Relaxed structures: I4/m Ba2CaWO6(112) on Fm-3m HfO2(110)

1 cell of Ba2CaWO6(112) on 3 of HfO2(110), with [11-1] along [1-1-2]; the film is strained by +4.1% and +4.1% in the plane and −2.6% along its normal. The learned potential PET-MAD placed the film on the substrate, for up to three pairs of terminations. DFT then relaxed up to 6 Å on each side of the interface, with the rest of the substrate held and the rest of the film rigid, and the same atoms of each slab alone.

The interface (14 Ba, 7 Ca, 33 Hf, 108 O and 7 W atoms), relaxed in r2SCAN+rVV10:
169
Lattice="3.5624 5.0379 0 -7.1247 5.0379 0 0 0 53.76" pbc="T T F"
O -5.343 3.824 7.342
O -1.781 3.824 7.342
O 1.782 3.824 7.342
O -5.343 6.25 7.344
O -1.781 6.25 7.344
O 1.782 6.25 7.344
Hf -3.561 5.034 7.599
Hf 0.001 5.034 7.599
Hf -3.561 10.072 7.599
Hf -1.779 2.517 8.997
Hf -5.342 7.554 8.997
Hf -1.779 7.554 8.997
O 0.001 1.262 9.169
O -3.56 3.763 9.168
O 0.002 3.763 9.168
O -3.561 6.3 9.169
O 0.001 6.3 9.169
O -3.56 8.801 9.168
O -1.78 1.262 10.949
O -5.343 3.783 10.948
O -1.781 3.783 10.948
O 1.782 3.783 10.948
O -5.343 6.3 10.949
O -1.78 6.3 10.949
Hf -0.001 0 11.021
Hf -3.563 5.038 11.021
Hf -0.001 5.038 11.021
O 0 1.26 12.734
Hf -1.781 2.519 12.734
Hf 1.781 2.519 12.734
O -3.562 3.778 12.734
O 0 3.779 12.734
O -3.562 6.297 12.734
O 0 6.297 12.734
Hf -1.781 7.557 12.734
O -3.562 8.816 12.734
Hf 0 0 14.515
O -1.781 1.259 14.515
O -5.344 3.778 14.515
O -1.781 3.778 14.515
O 1.781 3.779 14.515
Hf -3.562 5.038 14.515
Hf 0 5.038 14.515
O -5.343 6.297 14.515
O -1.781 6.297 14.515
O 0 1.26 16.297
Hf -1.781 2.519 16.297
Hf 1.781 2.519 16.297
O -3.562 3.778 16.297
O 0 3.779 16.297
O -3.562 6.297 16.297
O 0 6.297 16.297
Hf -1.781 7.557 16.297
O -3.562 8.816 16.297
Hf 0 0 18.078
O -1.781 1.259 18.078
O -5.344 3.778 18.078
O -1.781 3.778 18.078
O 1.781 3.779 18.078
Hf -3.562 5.038 18.078
Hf 0 5.038 18.078
O -5.343 6.297 18.078
O -1.781 6.297 18.078
O 0 1.26 19.859
Hf -1.781 2.519 19.859
Hf 1.781 2.519 19.859
O -3.562 3.778 19.859
O 0 3.779 19.859
O -3.562 6.297 19.859
O 0 6.297 19.859
Hf -1.781 7.557 19.859
O -3.562 8.816 19.859
O 1.805 6.068 21.463
Hf -3.59 5.006 21.61
Hf 0.083 5.044 21.613
O -1.721 8.681 21.581
O -1.945 3.596 21.738
O 1.844 3.611 21.74
O -5.391 6.149 21.681
O -1.76 6.145 21.665
Hf -3.574 10.056 21.682
O -3.575 6.518 23.332
O 0.128 6.454 23.326
Hf -1.759 7.526 23.312
O -0.192 1.422 23.433
O -0.067 3.905 23.415
Hf 1.632 2.476 23.508
O -3.77 3.946 23.65
O -3.198 9.035 23.577
Hf -1.835 2.716 23.703
O -5.4 6.114 25.035
O 1.789 3.816 25.113
Hf 0.041 5.157 25.099
Hf -3.423 5.354 25.084
O -1.7 6.488 25.156
Hf -0.107 0.128 25.272
O -1.817 3.986 25.329
O -1.815 1.385 25.39
O -2.636 8.674 26.379
O 0.218 4.995 27.037
O -4.066 5.274 26.987
O 0.067 0.652 27.399
Ca -2.023 1.692 27.743
Ba 1.648 2.856 27.687
W -5.459 4.226 27.98
Ba -1.836 5.579 28.22
O -4.113 2.983 28.281
O -3.088 8.306 29.082
O -5.088 5.482 29.346
O -0.936 3.218 29.422
O 0.779 5.453 29.647
W -0.112 4.256 30.818
O -1.749 5.452 30.841
Ca -3.78 6.799 30.842
Ba -0.194 0.497 30.859
O 1.387 3.082 30.947
Ba -3.614 2.961 30.981
O -1.035 3.188 32.184
O 0.615 5.38 32.217
O -4.641 5.358 32.401
O -2.734 8.206 32.367
O 0.051 0.415 33.686
Ca -1.945 1.751 33.735
Ba 1.579 3.036 33.744
W -5.508 4.272 33.734
Ba -1.904 5.502 33.727
O -3.946 3.097 33.78
O -4.728 5.381 35.102
O -2.816 8.227 35.069
O -0.952 3.169 35.252
O 0.703 5.359 35.286
Ba -0.123 0.465 36.612
Ba -3.764 3.037 36.629
W -0.164 4.273 36.62
O -1.729 5.454 36.571
Ca -3.725 6.79 36.62
O 1.398 3.098 36.665
O -1.034 3.19 37.954
O 0.616 5.382 37.987
O -2.732 8.208 38.138
O -4.64 5.36 38.171
O 0.052 0.417 39.456
Ca -1.943 1.753 39.505
Ba 1.58 3.038 39.514
W -5.507 4.274 39.505
Ba -1.903 5.504 39.497
O -3.945 3.098 39.55
O -2.815 8.229 40.84
O -4.727 5.383 40.872
O -0.95 3.171 41.023
O 0.704 5.361 41.056
Ba -0.264 0.534 42.311
Ba -3.636 2.876 42.332
O 1.425 3.117 42.441
W -0.158 4.258 42.426
O -1.703 5.47 42.376
Ca -3.729 6.776 42.425
O -1.062 3.09 43.596
O -2.552 8.439 43.553
O 0.612 5.34 43.833
O -4.421 5.752 44.592
W -5.526 4.226 45.048
O 0.136 0.464 45.061
O -3.866 3.234 45.089
Ca -1.752 1.999 45.411
Ba 1.564 3.11 45.366
Ba -1.796 5.494 45.36
O -0.617 3.599 46.343
O -2.651 8.339 46.409

The strained slab of I4/m Ba2CaWO6(112) alone (14 Ba, 7 Ca, 42 O and 7 W atoms), relaxed in r2SCAN+rVV10:
70
Lattice="3.5624 5.0379 0 -7.1247 5.0379 0 0 0 33.6" pbc="T T F"
O -4.833 5.205 7.004
O 0.28 4.95 7.092
Ca 1.411 6.541 7.998
Ba 1.46 3.055 8.056
Ba -1.903 5.436 8.055
O -0.047 0.248 8.342
O -4.051 3.024 8.375
W -5.51 4.301 8.377
O -3.055 7.81 8.83
O -0.945 3.209 9.58
O 0.731 5.459 9.827
O -4.917 5.137 9.867
O 1.366 3.076 11.04
W -0.177 4.288 10.987
O -1.768 5.425 10.968
Ca -3.73 6.81 10.981
Ba -0.256 0.628 11.093
Ba -3.625 2.985 11.111
O -1.043 3.187 12.359
O 0.607 5.378 12.392
O -2.742 8.204 12.543
O -4.649 5.356 12.576
O 0.043 0.413 13.861
Ca -1.953 1.75 13.91
Ba 1.571 3.035 13.919
W -5.516 4.27 13.91
Ba -1.912 5.5 13.902
O -3.954 3.095 13.955
O -2.824 8.225 15.245
O -4.736 5.379 15.277
O -0.96 3.167 15.428
O 0.695 5.357 15.461
O -1.737 5.452 16.747
Ba -0.131 0.463 16.788
Ba -3.772 3.035 16.805
O 1.39 3.096 16.841
W -0.172 4.271 16.795
Ca -3.733 6.789 16.795
O -1.042 3.188 18.13
O 0.608 5.38 18.163
O -4.648 5.358 18.347
O -2.74 8.206 18.313
O 0.044 0.415 19.632
Ca -1.951 1.751 19.68
Ba 1.572 3.036 19.69
O -3.953 3.097 19.726
W -5.515 4.272 19.68
Ba -1.911 5.502 19.673
O -4.735 5.381 21.048
O -2.823 8.227 21.015
O -0.958 3.169 21.198
O 0.696 5.359 21.232
Ba -0.272 0.532 22.487
Ba -3.644 2.875 22.507
O 1.417 3.115 22.616
W -0.166 4.256 22.601
O -1.711 5.468 22.552
Ca -3.737 6.774 22.601
O -2.56 8.437 23.728
O -1.07 3.089 23.771
O 0.604 5.339 24.008
O -4.429 5.75 24.767
O 0.128 0.462 25.236
W -5.534 4.224 25.224
O -3.874 3.233 25.264
Ba 1.556 3.108 25.541
Ba -1.804 5.493 25.535
Ca -1.76 1.997 25.587
O -0.625 3.597 26.518
O -2.659 8.337 26.584

The interface (14 Ba, 7 Ca, 33 Hf, 108 O and 7 W atoms), relaxed in r2SCAN+rVV10:
169
Lattice="3.5624 5.0379 0 -7.1247 5.0379 0 0 0 53.76" pbc="T T F"
O -5.343 3.824 7.284
O -1.781 3.824 7.284
O 1.782 3.824 7.284
O -5.343 6.25 7.287
O -1.781 6.25 7.287
O 1.782 6.25 7.287
Hf -3.561 5.034 7.542
Hf 0.001 5.034 7.542
Hf -3.561 10.072 7.542
Hf -1.779 2.517 8.939
Hf -5.342 7.554 8.939
Hf -1.779 7.554 8.939
O 0.001 1.262 9.111
O -3.56 3.763 9.11
O 0.002 3.763 9.11
O -3.561 6.3 9.111
O 0.001 6.3 9.111
O -3.56 8.801 9.11
O -1.78 1.262 10.891
O -5.343 3.783 10.891
O -1.781 3.783 10.891
O 1.782 3.783 10.891
O -5.343 6.3 10.891
O -1.78 6.3 10.891
Hf -0.001 0 10.963
Hf -3.563 5.038 10.963
Hf -0.001 5.038 10.963
O 0 1.26 12.676
Hf -1.781 2.519 12.676
Hf 1.781 2.519 12.676
O -3.562 3.778 12.676
O 0 3.779 12.676
O -3.562 6.297 12.676
O 0 6.297 12.676
Hf -1.781 7.557 12.676
O -3.562 8.816 12.676
Hf 0 0 14.458
O -1.781 1.259 14.458
O -5.344 3.778 14.458
O -1.781 3.778 14.458
O 1.781 3.779 14.458
Hf -3.562 5.038 14.458
Hf 0 5.038 14.458
O -5.343 6.297 14.458
O -1.781 6.297 14.458
O 0 1.26 16.239
Hf -1.781 2.519 16.239
Hf 1.781 2.519 16.239
O -3.562 3.778 16.239
O 0 3.779 16.239
O -3.562 6.297 16.239
O 0 6.297 16.239
Hf -1.781 7.557 16.239
O -3.562 8.816 16.239
Hf 0 0 18.02
O -1.781 1.259 18.02
O -5.344 3.778 18.02
O -1.781 3.778 18.02
O 1.781 3.779 18.02
Hf -3.562 5.038 18.02
Hf 0 5.038 18.02
O -5.343 6.297 18.02
O -1.781 6.297 18.02
O 0 1.26 19.801
Hf -1.781 2.519 19.801
Hf 1.781 2.519 19.801
O -3.562 3.778 19.801
O 0 3.779 19.801
O -3.562 6.297 19.801
O 0 6.297 19.801
Hf -1.781 7.557 19.801
O -3.562 8.816 19.801
O -1.855 1.419 21.537
O -5.324 3.985 21.48
Hf 0.011 0.015 21.583
O -1.817 3.927 21.622
O 1.828 3.923 21.57
Hf -3.606 5.032 21.608
Hf 0.033 5.066 21.551
O -1.634 6.458 21.643
O -5.462 6.463 21.675
O 0.039 3.576 23.231
Hf -1.783 2.574 23.317
O -3.502 6.2 23.343
O -3.405 8.611 23.27
Hf -5.21 7.609 23.379
O -0.553 0.942 23.516
O -3.577 3.675 23.483
O 0.142 6.137 23.578
Hf -1.717 7.268 23.611
O -5.472 6.044 24.674
Hf -3.429 9.788 24.998
O 1.823 3.863 25.147
Hf -0.075 4.768 25.102
O -1.894 5.83 25.169
Hf -3.814 4.973 25.257
O -1.806 8.515 25.257
O -1.405 3.208 25.358
O 0.485 5.812 26.691
O -4.267 6.574 26.751
O -6.66 4.968 26.963
O -3.705 4.246 27.264
Ca -1.901 2.721 27.55
Ba -1.74 7.012 27.695
W -5.235 5.727 28.104
Ba 1.826 4.228 28.18
O 0.56 1.942 28.447
O -5.613 4.311 29.288
O -4.098 6.534 29.357
O -0.705 4.583 29.477
O 0.933 6.816 29.518
O 1.781 4.541 30.813
W 0.097 5.657 30.808
Ba -3.369 4.338 30.891
Ca -3.357 8.145 30.887
Ba -0.007 1.915 31.019
O -1.444 6.762 30.986
O -0.571 4.466 32.192
O 0.945 6.752 32.224
O -5.961 4.537 32.375
O -4.448 6.827 32.408
Ca -1.623 3.13 33.742
Ba 1.9 4.418 33.734
O -3.548 4.566 33.694
W -5.183 5.648 33.742
O 0.313 1.691 33.788
Ba -1.586 6.88 33.752
O -5.914 4.467 35.077
O -4.398 6.753 35.109
O -0.617 4.538 35.26
O 0.896 6.828 35.294
Ba 0.196 1.843 36.637
Ba -3.443 4.419 36.62
O 1.796 4.567 36.579
W 0.161 5.649 36.627
Ca -3.403 8.168 36.627
O -1.467 6.73 36.673
O -0.57 4.468 37.962
O 0.946 6.754 37.995
O -5.96 4.539 38.145
O -4.447 6.829 38.179
Ca -1.621 3.131 39.513
Ba 1.901 4.42 39.505
O -3.547 4.568 39.464
W -5.182 5.65 39.512
Ba -1.584 6.882 39.522
O 0.314 1.693 39.558
O -5.913 4.469 40.847
O -4.396 6.755 40.88
O -0.616 4.54 41.03
O 0.898 6.83 41.064
Ca -3.403 8.173 42.318
Ba 0.3 1.774 42.428
Ba -3.543 4.498 42.418
O 1.792 4.588 42.352
W 0.155 5.656 42.396
O -1.474 6.718 42.422
O -5.967 4.511 43.828
O -0.548 4.494 43.803
O 0.884 6.735 43.849
O -4.415 6.84 43.849
Ca -1.628 3.128 45.094
Ba 2.22 4.207 45.132
O 0.284 1.703 45.19
O -3.53 4.57 45.161
Ba -1.94 7.102 45.153
W -5.193 5.654 45.396
O -5.999 4.421 46.444
O -4.377 6.866 46.46

The strained slab of I4/m Ba2CaWO6(112) alone (14 Ba, 7 Ca, 42 O and 7 W atoms), relaxed in r2SCAN+rVV10:
70
Lattice="3.5624 5.0379 0 -7.1247 5.0379 0 0 0 33.6" pbc="T T F"
O -5.973 4.455 6.965
O -4.369 6.895 6.977
W -5.167 5.666 8.031
O -3.512 4.59 8.249
O 0.3 1.71 8.271
Ca -1.603 3.158 8.328
Ba 2.26 4.222 8.297
Ba -1.903 7.108 8.31
O -5.944 4.484 9.586
O -0.542 4.587 9.571
O -4.383 6.827 9.6
O 0.892 6.833 9.632
Ba 0.308 1.793 11.006
Ba -3.533 4.51 11
O 1.808 4.601 11.011
W 0.179 5.668 11.037
O -1.457 6.732 11.076
Ca -3.391 8.19 11.115
O -0.562 4.493 12.362
O 0.954 6.779 12.395
O -5.952 4.564 12.545
O -4.439 6.854 12.579
Ca -1.614 3.157 13.913
Ba 1.909 4.445 13.905
O -3.539 4.593 13.864
W -5.174 5.675 13.912
Ba -1.577 6.907 13.922
O 0.322 1.718 13.958
O -5.905 4.494 15.247
O -4.389 6.78 15.28
O -0.608 4.565 15.43
O 0.905 6.855 15.464
O 1.805 4.594 16.749
Ba 0.205 1.87 16.807
Ba -3.434 4.446 16.79
W 0.17 5.676 16.797
O -1.459 6.757 16.843
Ca -3.394 8.195 16.798
O -0.561 4.495 18.132
O 0.955 6.781 18.165
O -5.951 4.566 18.315
O -4.438 6.856 18.349
O -3.538 4.595 19.634
O 0.323 1.72 19.728
Ca -1.613 3.158 19.683
Ba 1.91 4.447 19.675
W -5.173 5.677 19.683
Ba -1.576 6.909 19.692
O -5.904 4.496 21.017
O -4.388 6.782 21.05
O -0.607 4.567 21.201
O 0.906 6.857 21.234
O 1.801 4.615 22.522
Ca -3.395 8.2 22.488
Ba 0.309 1.801 22.599
Ba -3.534 4.525 22.588
W 0.163 5.683 22.566
O -1.465 6.745 22.592
O -5.958 4.538 23.998
O -0.539 4.521 23.973
O 0.893 6.762 24.019
O -4.406 6.867 24.019
Ca -1.619 3.155 25.264
Ba 2.229 4.234 25.302
O -3.521 4.597 25.332
Ba -1.932 7.129 25.323
O 0.293 1.73 25.36
W -5.184 5.681 25.566
O -5.99 4.448 26.614
O -4.368 6.893 26.631
